Relaxed crystal structures

Ta2Ni3Si (P63/mmc), relaxed in PBEsol:
{"group": "P6_3/mmc", "cell": {"a": 4.803, "c": 7.585}, "sites": [["Ta", "4f", "1/3", "2/3", 0.0573], ["Ni", "6h", 0.8309, 0.6618, 0.25], ["Si", "2a", 0, 0, 0]]}

LaNi2Si (R-3m), relaxed in r2SCAN:
{"group": "R-3m", "cell": {"a": 3.985, "c": 15.147}, "sites": [["La", "3a", 0, 0, 0], ["Ni", "6c", 0, 0, 0.1977], ["Si", "3b", 0, 0, 0.5]]}

LaNi2Si (Cmcm), relaxed in r2SCAN:
{"group": "Cmcm", "cell": {"a": 4.035, "b": 17.118, "c": 3.981}, "sites": [["La", "4c", 0, 0.1022, 0.25], ["Si", "4c", 0, 0.3172, 0.25], ["Ni", "4c", 0, 0.4579, 0.25], ["Ni", "4c", 0, 0.7514, 0.25]]}

Li2Ni2Si (R-3m), relaxed in r2SCAN:
{"group": "R-3m", "cell": {"a": 3.858, "c": 13.031}, "sites": [["Li", "6c", 0, 0, 0.1962], ["Ni", "6c", 0, 0, 0.3843], ["Si", "3a", 0, 0, 0]]}

Li2Ni2Si (R-3m), relaxed in PBEsol:
{"group": "R-3m", "cell": {"a": 3.845, "c": 12.88}, "sites": [["Li", "6c", 0, 0, 0.196], ["Ni", "6c", 0, 0, 0.3869], ["Si", "3a", 0, 0, 0]]}

Ni4SiB (P21/m), relaxed in r2SCAN:
{"group": "P2_1/m", "cell": {"a": 5.321, "b": 3.388, "c": 6.543, "beta": 92.31}, "sites": [["Ni", "2e", 0.0372, 0.25, 0.661], ["Ni", "2e", 0.5304, 0.25, 0.814], ["Ni", "2e", 0.1567, 0.25, 0.0847], ["Ni", "2e", 0.643, 0.25, 0.4514], ["Si", "2e", 0.7476, 0.25, 0.129], ["B", "2e", 0.2501, 0.25, 0.3907]]}
